Relaxed crystal structures

Li5Cd (P-62m), relaxed in r2SCAN:
{"group": "P-62m", "cell": {"a": 5.175, "c": 4.912}, "sites": [["Li", "2c", "1/3", "2/3", 0], ["Li", "3g", 0.3199, 0, 0.5], ["Cd", "1a", 0, 0, 0]]}

Li2Pd (P-3m1), relaxed in r2SCAN:
{"group": "P-3m1", "cell": {"a": 4.215, "c": 2.71}, "sites": [["Pd", "1a", 0, 0, 0], ["Li", "2d", "1/3", "2/3", 0.3795]]}

LiB (P63/mmc), relaxed in r2SCAN:
{"group": "P6_3/mmc", "cell": {"a": 4.008, "c": 3.106}, "sites": [["B", "2a", 0, 0, 0], ["Li", "2c", "1/3", "2/3", 0.25]]}

LiPd (R-3m), relaxed in r2SCAN:
{"group": "R-3m", "cell": {"a": 2.77, "c": 12.397}, "sites": [["Pd", "3a", 0, 0, 0], ["Li", "3b", 0, 0, 0.5]]}

Li2PdCu (P-6m2), relaxed in r2SCAN:
{"group": "P-6m2", "cell": {"a": 2.711, "c": 8.389}, "sites": [["Pd", "1a", 0, 0, 0], ["Cu", "1b", 0, 0, 0.5], ["Li", "2h", "1/3", "2/3", 0.2473]]}

Li4Pd3Ag (P-6m2), relaxed in r2SCAN:
{"group": "P-6m2", "cell": {"a": 5.615, "c": 4.179}, "sites": [["Ag", "1a", 0, 0, 0], ["Pd", "3j", 0.5005, 0.4995, 0], ["Li", "3k", 0.1743, 0.8257, 0.5], ["Li", "1f", "2/3", "1/3", 0.5]]}

Li2Pt (P-3m1), relaxed in r2SCAN:
{"group": "P-3m1", "cell": {"a": 4.167, "c": 2.664}, "sites": [["Pt", "1a", 0, 0, 0], ["Li", "2d", "1/3", "2/3", 0.4343]]}
